Relaxed structures: amorphous Al70Si30 oxynitride with 23% N

A learned potential made each cell by melting and quenching, and DFT then relaxed it at 0 K.

A cell of the glass, with its volume free (Al28N14O45Si12), relaxed in r2SCAN+rVV10:
99
Lattice="10.5087 0 0 0 10.5087 0 0 0 10.5087" pbc="T T T"
O 0.578 7.268 0.085
N 5.42 9.596 0.094
Al 7.785 5.303 0.366
O 8.109 3.554 0.496
O 1.467 0.63 0.616
Al 4.766 6.284 0.673
O 2.885 6.35 0.784
Al 5.594 0.972 1.048
N 9.636 9.672 0.976
N 7.496 1.07 1.09
O 6.074 5.164 1.175
Al 9.923 7.862 1.177
O 8.878 6.309 1.421
Al 0.834 3.437 1.501
O 7.42 8.74 1.645
Si 5.801 8.83 1.564
Si 8.245 10.175 1.803
O 4.979 7.513 1.897
Al 8.189 2.597 1.987
O 5.152 2.37 2.149
Al 1.953 0.844 2.206
O 10.004 2.4 2.248
O 2.27 2.621 2.252
O 0.775 5.002 2.28
Al 1.891 6.386 2.347
O 5.437 10.037 2.607
Al 5.906 4.273 2.755
N 0.424 7.517 2.811
Al 9.867 5.957 2.911
Si 3.792 2.467 3.014
O 3.428 0.742 3.105
O 4.077 4.288 3.084
O 0.819 0.123 3.27
N 8.517 0.05 3.43
N 7.392 3.37 3.353
Al 9.932 1.2 3.613
O 2.988 6.246 3.848
Al 0.795 8.954 3.857
Al 4.263 9.813 3.93
O 2.634 8.837 4.074
O 6.477 5.506 4.204
O 9.201 5.238 4.279
O 7.892 7.965 4.353
Si 7.809 4.469 4.549
Si 3.279 4.576 4.584
O 3.848 2.682 4.652
O 1.752 4.138 4.842
Si 8.389 9.458 4.751
Si 3.329 7.529 4.908
N 4.934 8.114 4.975
O 10.301 1.871 5.138
Al 6.536 7.06 5.097
O 10.128 9.458 5.165
O 4.61 0.082 5.486
Al 3.718 1.475 5.944
Al 1.002 2.946 5.865
O 4.063 4.929 5.95
O 1.982 1.391 6.036
O 7.8 4.08 6.098
O 2.378 7.145 6.111
N 7.464 9.954 6.064
Al 0.55 0.256 6.173
Al 5.71 9.377 6.28
N 6.778 6.997 6.95
O 1.521 9.467 6.973
O 9.991 7.19 7.236
O 4.529 2.268 7.263
Al 1.165 7.013 7.302
O 9.84 0.766 7.372
Al 4.358 4.031 7.405
N 0.712 3.39 7.624
Al 8.347 10.392 7.564
Al 7.665 4.35 7.775
Al 8.422 7.308 7.896
O 5.328 9.389 8.005
O 5.856 4.613 8.063
Al 9.999 2.275 8.31
Si 6.197 6.258 8.386
O 8.416 3.004 8.518
Si 1.925 9.728 8.524
N 1.767 5.862 8.645
O 2.844 0.534 8.67
O 8.099 8.911 8.653
O 7.356 0.76 8.779
O 3.2 3.629 8.772
Si 1.588 4.18 8.844
Al 3.877 1.888 8.92
N 7.806 5.855 9.059
N 2.66 8.374 9.242
O 0.456 9.815 9.197
Al 6.618 9.764 9.23
Al 4.441 8.559 9.312
N 5.1 6.859 9.491
O 9.773 1.486 9.948
Si 1.979 6.951 9.917
Al 7.96 1.989 9.954
O 5.055 1.808 10.128
O 1.05 3.713 10.318
Si 0.058 0.136 10.498

A cell of the glass, with its volume free (Al27N13O45Si12), relaxed in r2SCAN+rVV10:
97
Lattice="10.2375 0 0 0 10.2375 0 0 0 10.2375" pbc="T T T"
N 9.653 3.215 0.408
O 3.011 4.012 0.443
O 9.838 5.815 0.373
N 4.037 8.541 0.377
N 0.019 0.109 0.494
O 8.036 8.882 0.537
Si 6.265 1.411 0.72
Al 8.516 4.639 0.728
O 5.458 2.849 0.79
Al 1.759 0.654 1
Si 0.628 6.946 0.961
Si 4.274 3.808 1.385
O 2.237 6.631 1.488
Si 9.271 9.329 1.523
O 7.735 1.728 1.572
O 5.672 0.288 1.718
N 4.954 5.481 1.657
O 1.675 2.151 1.863
Al 4.356 9.434 1.942
Al 0.408 3.269 1.953
O 10.095 7.953 1.977
O 2.932 0.179 2.272
O 7.779 4.738 2.327
O 0.339 4.898 2.586
Al 3.636 6.565 2.614
O 3.877 3.252 2.839
Al 6.245 5.261 2.978
N 8.971 10.108 3.006
Si 8.27 1.449 3.096
O 4.479 8.106 3.124
Al 2.662 1.739 3.335
N 9.485 2.654 3.43
Al 9.132 4.469 3.422
O 6.661 6.707 3.901
O 6.995 1.776 4.099
O 3.409 5.83 4.187
O 1.209 0.832 4.34
O 2.01 3.252 4.432
Al 10.169 9.839 4.384
O 5.706 4.434 4.467
Al 5.69 8.112 4.472
O 3.93 1.689 4.646
Al 3.777 3.828 4.6
Al 0.546 2.422 4.775
O 0.622 8.213 4.808
O 8.968 5.309 4.88
N 6.525 9.613 5.097
Al 9.723 6.923 5.333
Si 6.485 1.068 5.476
Al 6.477 5.729 5.486
O 3.23 9.478 5.469
Si 3.681 6.137 5.833
O 8.262 7.713 5.788
N 9.198 0.048 5.885
Si 3.632 0.724 5.916
N 5.194 7.016 6.03
Al 1.902 8.53 6.092
Si 7.847 9.225 6.149
O 9.823 2.804 6.256
O 3.741 4.587 6.285
O 2.522 6.978 6.513
O 5.124 0.967 6.596
Al 9.204 4.572 6.57
O 0.09 6.032 6.701
N 7.37 1.726 6.815
O 7.414 5.186 6.845
O 2.478 1.255 6.922
Si 9.035 1.404 6.892
Al 5.523 8.069 7.543
O 0.864 8.744 7.507
N 7.04 9.281 7.731
O 4.07 8.912 8.01
Al 6.379 0.85 8.12
Al 0.54 6.946 8.204
O 9.144 4.436 8.34
O 9.646 1.01 8.384
Si 2.602 1.912 8.414
O 3.859 2.915 8.464
Al 7.859 5.721 8.461
O 8.92 7.172 8.581
O 1.38 2.901 8.698
O 1.524 5.417 8.827
Al 3.05 4.436 8.942
O 6.341 7.144 8.941
Al 0.799 9.629 9.073
Al 7.747 8.343 9.16
Al 0.332 4.152 9.319
O 4.02 5.974 9.257
O 5.151 0.603 9.439
Si 3.952 9.721 9.409
N 2.46 0.458 9.454
O 7.31 1.401 9.599
N 1.174 7.84 9.794
O 7.118 5.107 9.977
Al 2.913 7.208 10.044
Al 9.067 1.541 10.083
Al 5.567 6.02 10.148

A cell of the glass, with its volume free (Al28N14O45Si12), relaxed in r2SCAN+rVV10:
99
Lattice="10.315 0 0 0 10.315 0 0 0 10.315" pbc="T T T"
O 9.221 5.79 0.095
Al 10.281 7.234 0.06
N 10.254 3.148 0.23
N 3.836 7.105 0.243
Si 7.449 0.758 0.433
N 7.381 9.36 0.38
O 6.029 1.515 0.517
Al 2.795 5.764 0.791
N 2.8 1.736 1.039
Al 1.754 0.171 1.134
O 5.76 4.464 1.086
Al 7.596 5.294 1.16
O 1.222 6.434 1.288
O 9.615 8.319 1.334
Si 7.961 8.412 1.663
O 8.198 1.375 1.824
Al 9.487 2.639 1.796
N 7.349 6.891 2.019
O 0.356 0.759 2.138
O 3.338 4.699 2.171
O 1.6 9.009 2.219
O 8.409 4.171 2.277
Si 3.588 1.704 2.531
Si 4.982 4.344 2.528
Al 10.088 9.389 2.841
Al 1.089 6.906 3.003
O 8.173 9.41 2.959
O 3.88 0.084 3.067
N 4.913 2.701 3.068
O 5.486 8.144 3.445
O 2.314 2.333 3.462
O 10.093 2.879 3.459
Al 2.202 4.1 3.495
Si 6.5 6.879 3.522
Al 7.951 0.798 3.606
Al 2.661 9.059 3.615
N 5.697 5.356 3.671
Al 0.795 1.484 3.945
O 1.055 5.366 3.866
O 10.148 7.849 3.862
Al 8.615 3.768 3.98
O 2.56 7.349 3.952
O 7.434 2.483 4.218
Al 5.158 9.597 4.237
O 6.299 0.565 4.302
O 9.604 0.438 4.399
Si 5.726 2.223 4.577
O 1.761 10.237 4.587
O 3.196 4.481 4.827
O 7.51 7.131 4.792
Al 4.839 4.959 5.27
Al 9.096 7.578 5.304
O 4.278 1.634 5.444
Al 2.269 5.988 5.358
O 8.863 4.491 5.471
O 1.108 1.881 5.788
O 5.685 3.472 5.794
N 4.208 9.33 5.773
Al 2.974 0.43 5.887
O 4.108 6.335 6.008
Al 0.069 0.198 6.091
O 1.104 4.696 6.439
O 9.783 8.861 6.355
O 1.849 7.349 6.543
Si 9.783 4.868 6.7
O 9.603 6.497 6.74
Al 3.584 7.831 6.654
Al 1.674 3.091 6.947
O 9.131 1.084 7.093
Al 4.831 2.38 7.124
O 1.618 10.099 7.118
O 6.241 1.222 7.163
O 3.345 3.479 7.248
Al 0.33 7.767 7.547
Al 5.201 9.794 7.461
Si 7.661 0.658 7.828
O 3.752 0.81 7.794
N 7.027 9.39 7.88
N 9.551 3.954 8.104
N 4.242 8.359 8.313
Si 2.207 0.538 8.481
O 4.844 5.691 8.474
N 1.38 2.042 8.556
Al 9.767 2.099 8.624
Al 3.91 4.315 8.67
O 5.174 3.098 8.796
O 9.183 8.043 9.012
O 1.226 7.354 9.088
Si 7.596 8.478 9.175
N 8.228 1.297 9.327
Si 4.965 7.073 9.275
O 6.601 7.2 9.449
Al 2.765 8.23 9.555
Si 9.279 4.311 9.719
N 2.016 9.861 9.793
O 2.65 4.393 9.915
O 7.681 4.037 10.079
Al 6.167 3.125 10.199
Al 1.779 2.848 10.255

A cell of the glass, with its volume free (Al27N13O45Si12), relaxed in r2SCAN+rVV10:
97
Lattice="10.1744 0 0 0 10.1744 0 0 0 10.1744" pbc="T T T"
Al 7.713 0.719 0.109
O 1.2 5.772 0.279
Al 0.289 4.117 0.353
O 6.195 9.912 0.355
N 4.299 2.102 0.633
O 6.245 4.544 0.644
Al 0.183 0.91 0.782
O 7.301 2.352 0.944
Al 7.638 5.983 0.934
O 8.877 4.639 1.114
O 5.993 6.961 1.096
O 8.792 7.519 1.098
Al 4.784 5.605 1.19
O 0.042 2.601 1.314
N 1.68 8.343 1.302
Al 5.837 8.683 1.535
N 8.852 0.186 1.611
Si 1.715 6.681 1.646
Al 8.643 3.07 2.02
Al 3.81 1.118 2.135
Al 5.766 3.074 2.058
N 3.238 6.2 2.081
N 4.239 9.379 2.281
O 2.112 0.621 2.364
Si 2.524 9.19 2.485
O 4.712 4.413 2.645
Al 9.385 7.203 2.71
O 0.667 6.324 2.821
O 7.169 3.538 3.069
O 2.065 3.789 3.112
Si 8.291 9.878 3.097
O 4.954 1.909 3.227
Si 3.219 4.925 3.207
N 6.811 8.968 3.153
N 7.963 6.186 3.302
O 9.397 3.756 3.678
O 9.329 8.631 3.849
Si 8.002 4.632 3.954
O 2.333 8.591 3.99
Al 5.088 9.132 3.966
O 8.278 0.837 4.237
Al 0.857 3.408 4.321
Al 7.069 7.454 4.262
O 5.345 7.378 4.557
O 3.195 5.428 4.748
O 0.657 1.68 4.902
Al 4.704 1.757 5.031
O 4.555 0.046 5.127
O 7.384 4.806 5.433
Al 9.245 1.172 5.606
Al 4.317 6.437 5.63
Si 2.263 8.49 5.6
N 3.097 2.494 5.651
Al 9.491 8.401 5.675
O 0.852 7.513 5.771
O 0.596 4.138 5.903
O 7.778 7.926 5.927
Si 1.898 1.41 6.018
N 5.927 2.537 6.174
O 2.04 9.98 6.207
Si 6.416 4.108 6.546
O 4.981 4.994 6.518
Al 0.931 5.796 6.456
N 3.372 7.686 6.485
O 9.689 9.888 6.568
O 8.419 2.03 6.827
Al 3.571 3.84 6.838
O 6.719 10.125 6.766
O 9.47 6.06 7.134
Si 6.903 1.53 7.174
Si 7.061 8.649 7.319
O 1.065 1.752 7.437
N 2.193 4.984 7.593
O 5.78 7.789 7.722
Al 0.993 3.501 7.836
N 7.192 4.311 8.037
Al 4.134 8.257 8.017
Si 8.632 5.172 8.194
Al 0.211 0.199 8.304
O 3.944 2.878 8.293
O 8.063 8.777 8.561
N 6.501 1.622 8.83
O 9.779 4.098 8.796
O 0.484 8.525 8.85
O 3.847 9.752 8.942
Al 2.539 5.769 9.2
O 3.091 7.42 9.231
O 9.245 0.97 9.402
O 8.295 6.252 9.362
Al 9.153 7.839 9.542
Al 5.016 0.77 9.562
Al 6.752 3.313 9.565
O 1.767 3.289 9.682
Al 2.088 8.916 9.748
O 1.44 0.403 9.784
Si 3.412 3.162 9.783
O 3.801 4.788 10.03

A cell of the glass, with its volume free (Al30N14O48Si12), relaxed in r2SCAN+rVV10:
104
Lattice="10.4714 0 0 0 10.4714 0 0 0 10.4714" pbc="T T T"
O 4.447 6.308 0.034
O 10.114 5.089 0.136
Si 2.849 6.366 0.086
N 7.608 10.12 0.067
O 0.305 2.386 0.287
Al 3.568 9.516 0.262
O 7.09 5.02 0.493
O 2.425 7.927 0.508
Al 0.691 8.205 0.71
Al 8.504 6.135 0.786
O 2.536 0.359 1.048
Al 3.543 2.008 1.189
Al 5.482 6.906 1.318
O 4.649 3.586 1.371
O 2.328 5.42 1.38
O 4.79 8.625 1.403
Al 9.517 2.618 1.499
Al 7.999 0.503 1.581
O 7.651 2.29 1.591
O 10.175 6.92 1.644
O 7.24 7.123 1.742
Al 0.564 5.289 1.842
O 9.706 0.851 1.94
Al 0.965 0.332 2.018
Al 6.04 2.846 2.195
O 0.721 9.095 2.195
N 4.944 1.326 2.448
Al 3.617 4.587 2.412
Al 5.256 9.98 2.421
O 2.505 3.027 2.532
N 10.063 3.98 2.59
O 4.825 6 2.721
O 7.058 9.944 2.712
Al 7.489 8.255 3.019
Al 0.257 7.84 3.315
O 1.188 6.285 3.537
O 1.535 0.893 3.555
O 9.044 8.049 3.835
O 6.062 3.499 3.857
Si 2.109 2.308 4.02
N 4.377 9.926 4.127
Si 4.639 1.171 4.157
Si 9.881 3.708 4.243
O 3.225 4.822 4.272
Al 5.179 6.59 4.376
N 6.409 7.899 4.443
N 8.814 2.438 4.532
O 1.451 8.585 4.544
Si 2.255 6.088 4.767
N 3.588 2.252 4.866
Al 7.103 2.6 4.941
O 3.511 7.204 4.877
O 6.073 1.113 5.054
N 0.883 2.941 5.144
O 9.651 5.052 5.079
Al 3.232 8.978 5.21
Al 5.927 9.611 5.267
Al 8.132 7.946 5.425
Al 4.251 3.874 5.497
O 10.263 10.419 5.64
Al 9.924 1.614 5.683
O 5.499 5.335 5.688
O 7.608 9.598 5.839
Si 0.647 9.137 5.851
O 10.101 7.908 6.174
N 1.553 5.765 6.281
Al 10.107 6.117 6.355
N 7.975 6.453 6.446
O 4.663 9.149 6.532
O 7.037 3.541 6.571
O 2.071 9.512 6.62
Al 1.587 3.808 6.691
Si 6.84 5.227 6.683
O 8.946 1.462 7.158
N 3.422 4.054 7.166
Al 8.068 10.342 7.336
O 3.772 1.318 7.702
Al 2.91 5.798 7.682
O 4.145 6.985 7.767
Al 2.57 0.161 7.971
Al 7.597 2.312 7.955
Si 4.536 8.497 8.041
O 9.86 5.946 8.131
O 8.526 8.802 8.072
N 6.707 0.764 8.183
Al 8.273 6.949 8.22
N 0.728 3.606 8.341
O 6.774 5.524 8.35
Al 3.978 2.82 8.506
O 1.184 0.944 8.621
O 3.32 9.27 8.909
O 5.832 8.789 8.954
Si 0.401 5.09 9.136
O 5.463 3.433 9.211
O 8.056 3.407 9.194
N 1.919 5.91 9.244
Si 1.196 2.343 9.427
Si 6.247 10.363 9.542
Si 6.761 4.307 9.552
Al 8.783 8.996 9.805
O 8.4 7.242 9.935
O 2.818 2.621 9.967
O 10.46 9.157 10.019
O 4.895 0.316 10.411

A cell of the glass, with its volume free (Al28N14O45Si12), relaxed in r2SCAN+rVV10:
99
Lattice="10.3321 0 0 0 10.3321 0 0 0 10.3321" pbc="T T T"
Al 8.471 10.134 0.238
O 10.207 9.729 0.32
O 7.388 8.801 0.546
Al 7.569 3.48 0.743
N 5.976 2.56 0.936
O 2.738 9.446 1.041
Si 1.217 3.775 1.07
O 0.664 5.33 1.107
Al 4.217 8.328 1.082
O 5.972 6.85 1.239
O 9.125 6.877 1.36
N 8.139 1.067 1.566
O 0.095 2.684 1.552
Al 1.1 9.353 1.641
Al 7.606 7.631 1.874
Si 6.403 1.27 1.976
O 2.527 3.898 1.993
O 5.338 0.046 2.184
O 7.808 3.961 2.436
Si 9.579 1.553 2.455
Al 0.071 6.312 2.512
Si 5.281 6.513 2.755
N 4.046 7.614 2.75
N 0.41 0.298 2.897
N 0.991 7.906 2.87
N 4.882 4.901 3.032
Al 6.247 3.708 3.323
Si 3.292 4.386 3.342
O 6.728 6.983 3.416
O 6.029 1.934 3.487
O 8.471 8.604 3.452
O 9.12 2.172 3.841
Al 2.631 7.568 3.829
Al 10.12 9.007 3.778
O 2.985 0.302 3.941
N 10.161 5.15 3.854
Al 4.781 0.446 3.952
Al 8.873 3.893 4.076
O 2.42 5.692 4.088
O 3.248 3.126 4.299
Si 1.456 0.595 4.378
Al 7.173 8.24 4.64
O 5.771 9.336 4.599
O 7.118 4.219 4.77
Si 0.943 5.475 5.058
O 0.746 9.563 5.153
N 1.138 1.837 5.447
O 2.933 8.162 5.497
O 4.958 1.014 5.779
O 0.649 6.884 5.757
Al 2.604 2.982 5.918
N 9.201 3.628 6.061
O 7.026 7.281 6.07
O 7.817 9.681 6.103
O 1.513 4.457 6.212
Al 6.062 10.047 6.174
Si 7.556 3.835 6.288
Si 10.181 2.319 6.452
O 4.348 3.879 6.478
Al 1.206 8.368 6.474
O 6.85 2.418 6.77
Al 3.966 8.105 6.908
Al 4.942 2.282 7.018
O 9.162 1.218 7.181
O 4.733 6.482 7.167
Si 6.443 6.486 7.288
N 7.087 4.964 7.447
Si 8.84 9.937 7.386
O 3.143 2.121 7.464
O 5.307 9.139 7.48
N 10.191 9.008 7.645
Al 4.056 4.909 7.841
O 0.669 2.74 7.852
O 2.488 8.224 7.934
Al 0.89 4.526 8.11
O 2.422 5.475 8.317
Al 7.453 1.746 8.354
O 5.61 1.865 8.696
Al 8.239 4.701 8.844
N 9.842 5.45 8.784
O 6.489 7.161 8.833
N 7.746 10.237 8.768
Al 2.061 2.06 8.853
O 1.937 0.293 9.176
Al 2.525 6.96 9.222
Al 6.336 8.964 9.202
Al 0.801 9.238 9.15
O 8.209 2.942 9.408
N 4.781 4.398 9.44
O 1.566 3.479 9.863
Si 4.952 2.808 9.952
O 1.071 7.606 9.988
Al 5.673 5.904 10.078
O 4.863 9.456 10.073
Al 3.448 0.164 10.152
O 3.561 1.905 10.153
O 3.967 6.996 10.164
O 7.319 5.083 10.317
Al 10.102 6.385 10.25
